Relaxed structures from a DFT study of the reaction Si3H8(g) + H* → SiH3* + Si2H6(g) (exchange with a surface group; the molecule's Si atom gives one of its own H atoms to the leaving group, and takes the surface's) at a surface Si atom on H-covered Si(110)

They can include metastable forms and reference structures, such as a clean host or a free molecule. Learned potentials proposed many of the starting structures, and made any amorphous part.

A slab (H32Si63), relaxed in r2SCAN+rVV10 with the first 24 atoms held:
95
Lattice="11.5311 0 0 0 10.8716 0 0 0 27.5" pbc="T T F"
H 0 0.499 6
H 3.844 0.499 6
H 7.687 0.499 6
H 1.922 3.578 6
H 5.766 3.578 6
H 9.609 3.578 6
H 0 5.934 6
H 3.844 5.934 6
H 7.687 5.934 6
H 1.922 9.014 6
H 5.766 9.014 6
H 9.609 9.014 6
Si 0 1.359 7.217
Si 3.844 1.359 7.217
Si 7.687 1.359 7.217
Si 1.922 2.718 7.217
Si 5.766 2.718 7.217
Si 9.609 2.718 7.217
Si 0 6.795 7.217
Si 3.844 6.795 7.217
Si 7.687 6.795 7.217
Si 1.922 8.154 7.217
Si 5.766 8.154 7.217
Si 9.609 8.154 7.217
Si 0 0 9.13
Si 3.844 0 9.13
Si 7.688 0 9.13
Si 1.922 4.077 9.131
Si 5.766 4.077 9.13
Si 9.61 4.077 9.13
Si 0 5.435 9.13
Si 3.844 5.435 9.129
Si 7.688 5.434 9.127
Si 1.922 9.514 9.13
Si 5.765 9.514 9.129
Si 9.61 9.514 9.13
Si -0.001 1.358 11.049
Si 3.845 1.358 11.05
Si 1.922 2.716 11.049
Si 5.767 2.717 11.05
Si 9.609 2.717 11.049
Si 0.001 6.796 11.048
Si 3.844 6.796 11.047
Si 7.688 6.797 11.042
Si 1.922 8.156 11.049
Si 5.766 8.154 11.047
Si 9.61 8.155 11.049
Si 7.688 1.357 11.051
Si -0.001 0 12.971
Si 3.847 0.001 12.971
Si 7.688 -0.001 12.974
Si 1.923 4.075 12.968
Si 5.767 4.078 12.968
Si 9.61 4.079 12.967
Si 0.002 5.436 12.967
Si 3.844 5.435 12.964
Si 7.688 5.438 12.958
Si 1.923 9.515 12.97
Si 5.766 9.51 12.969
Si 9.61 9.509 12.974
Si 0 1.369 14.88
Si 3.849 1.37 14.882
Si 7.689 1.372 14.882
Si 1.924 2.709 14.881
Si 5.769 2.717 14.883
Si 9.611 2.715 14.879
Si 0.005 6.798 14.88
Si 3.839 6.797 14.877
Si 7.688 6.8 14.87
Si 1.922 8.146 14.878
Si 5.762 8.138 14.879
Si 9.614 8.139 14.886
H 3.852 0.495 16.095
H 7.69 0.5 16.096
H 11.528 0.496 16.094
H 1.923 3.584 16.093
H 5.769 3.595 16.094
H 9.61 3.593 16.09
H 0.014 5.919 16.089
H 3.83 5.916 16.083
H 7.684 5.894 16.058
H 1.926 9.017 16.093
H 5.756 9.024 16.084
H 9.619 9.014 16.097
H 5.696 6.536 17.788
H 7.872 9.566 17.841
H 9.475 6.363 17.985
H 8.356 4.341 18.695
H 5.657 10.017 18.687
Si 6.904 9.245 18.92
Si 8.543 5.786 18.989
Si 6.506 6.94 18.967
H 5.732 6.595 20.191
H 7.494 9.67 20.216
H 9.168 5.919 20.331

A slab (H32Si63), relaxed in r2SCAN+rVV10 with the first 24 atoms held:
95
Lattice="11.5311 0 0 0 10.8716 0 0 0 27.5" pbc="T T F"
H 0 0.499 6
H 3.844 0.499 6
H 7.687 0.499 6
H 1.922 3.578 6
H 5.766 3.578 6
H 9.609 3.578 6
H 0 5.934 6
H 3.844 5.934 6
H 7.687 5.934 6
H 1.922 9.014 6
H 5.766 9.014 6
H 9.609 9.014 6
Si 0 1.359 7.217
Si 3.844 1.359 7.217
Si 7.687 1.359 7.217
Si 1.922 2.718 7.217
Si 5.766 2.718 7.217
Si 9.609 2.718 7.217
Si 0 6.795 7.217
Si 3.844 6.795 7.217
Si 7.687 6.795 7.217
Si 1.922 8.154 7.217
Si 5.766 8.154 7.217
Si 9.609 8.154 7.217
Si -0.001 0 9.13
Si 3.843 -0.001 9.131
Si 7.687 -0.001 9.13
Si 1.922 4.077 9.13
Si 5.765 4.078 9.128
Si 9.608 4.077 9.13
Si -0.001 5.434 9.129
Si 3.843 5.434 9.129
Si 7.687 5.435 9.13
Si 1.921 9.515 9.127
Si 5.764 9.514 9.13
Si 9.609 9.514 9.13
Si -0.001 1.359 11.049
Si 7.685 1.359 11.048
Si 1.921 2.718 11.048
Si 5.763 2.718 11.045
Si 9.608 2.717 11.049
Si 0 6.795 11.046
Si 3.843 6.795 11.047
Si 7.686 6.796 11.048
Si 1.921 8.154 11.043
Si 5.764 8.154 11.049
Si 9.609 8.152 11.047
Si 3.843 1.358 11.051
Si 3.842 0.002 12.974
Si 1.921 4.079 12.967
Si 5.763 4.079 12.961
Si 9.608 4.077 12.967
Si -0.001 5.437 12.966
Si 3.841 5.44 12.97
Si 7.686 5.435 12.967
Si 1.921 9.511 12.961
Si 5.762 9.51 12.972
Si 9.609 9.51 12.967
Si -0.001 10.87 12.967
Si 7.686 10.866 12.965
Si 0.001 1.367 14.877
Si 3.843 1.373 14.886
Si 7.689 1.363 14.872
Si 1.919 2.715 14.88
Si 5.771 2.707 14.866
Si 9.609 2.708 14.876
Si 3.838 6.807 14.885
Si 7.685 6.799 14.88
Si 11.527 6.802 14.878
Si 5.764 8.144 14.885
Si 9.605 8.144 14.878
Si 1.915 8.15 14.874
H 0.001 0.496 16.093
H 3.846 0.502 16.101
H 7.684 0.494 16.089
H 1.908 3.595 16.088
H 5.794 3.59 16.07
H 9.605 3.579 16.092
H 3.834 5.917 16.089
H 7.688 5.923 16.092
H 11.526 5.923 16.087
H 5.771 9.022 16.095
H 9.606 9.017 16.091
H 1.904 9.053 16.065
H 3.863 3.787 17.939
H 1.749 6.936 17.933
H 3.793 8.216 17.987
H 5.862 5.135 18.084
Si 2.739 7.59 18.828
Si 4.824 4.426 18.876
H 2.05 8.658 19.599
H 5.482 3.361 19.677
Si 3.702 5.976 20.215
H 2.645 5.302 21.018
H 4.661 6.619 21.155

A slab (H26Si61), relaxed in r2SCAN+rVV10 with the first 24 atoms held:
87
Lattice="11.5311 0 0 0 10.8716 0 0 0 27.5" pbc="T T F"
H 0 0.499 6
H 3.844 0.499 6
H 7.687 0.499 6
H 1.922 3.578 6
H 5.766 3.578 6
H 9.609 3.578 6
H 0 5.934 6
H 3.844 5.934 6
H 7.687 5.934 6
H 1.922 9.014 6
H 5.766 9.014 6
H 9.609 9.014 6
Si 0 1.359 7.217
Si 3.844 1.359 7.217
Si 7.687 1.359 7.217
Si 1.922 2.718 7.217
Si 5.766 2.718 7.217
Si 9.609 2.718 7.217
Si 0 6.795 7.217
Si 3.844 6.795 7.217
Si 7.687 6.795 7.217
Si 1.922 8.154 7.217
Si 5.766 8.154 7.217
Si 9.609 8.154 7.217
Si 0 -0.001 9.129
Si 3.845 0.001 9.13
Si 7.685 0.002 9.131
Si 1.923 4.079 9.128
Si 5.765 4.075 9.139
Si 9.608 4.077 9.129
Si -0.001 5.432 9.127
Si 3.845 5.434 9.129
Si 7.686 5.433 9.128
Si 1.923 9.514 9.129
Si 5.766 9.513 9.13
Si 9.608 9.515 9.128
Si 0.003 1.366 11.042
Si 3.846 1.36 11.049
Si 7.685 1.363 11.049
Si 1.925 2.72 11.045
Si 9.608 2.719 11.049
Si 3.844 6.793 11.046
Si 7.687 6.791 11.046
Si 11.529 6.79 11.045
Si 1.919 8.148 11.043
Si 5.766 8.15 11.047
Si 9.609 8.151 11.043
Si 5.765 2.725 11.072
Si 0.003 0.007 12.958
Si 1.921 4.076 12.966
Si 5.762 4.088 13.006
Si 9.608 4.076 12.971
Si -0.001 5.436 12.968
Si 3.839 5.441 12.971
Si 7.691 5.441 12.972
Si 1.916 9.508 12.958
Si 5.768 9.504 12.968
Si 9.616 9.523 12.951
Si 3.84 10.855 12.955
Si 7.687 10.868 12.961
Si 3.841 1.348 14.857
Si 7.677 1.361 14.87
Si 11.528 1.365 14.874
Si 1.923 2.702 14.87
Si 5.754 2.705 14.916
Si 9.601 2.703 14.879
Si 0.003 6.809 14.875
Si 3.842 6.812 14.877
Si 7.716 6.826 14.868
Si 5.774 8.142 14.887
Si 1.921 8.154 14.876
Si 9.627 8.171 14.863
H 0.001 0.487 16.084
H 3.838 0.487 16.08
H 7.678 0.49 16.086
H 1.922 3.577 16.082
H 9.596 3.576 16.094
H 3.819 5.932 16.087
H 11.522 5.941 16.092
H 7.776 5.96 16.08
H 1.918 9.032 16.086
H 5.77 9.021 16.095
H 9.626 9.044 16.077
Si 5.599 3.611 17.084
H 6.181 4.96 17.272
H 4.171 3.65 17.494
H 6.311 2.657 17.976
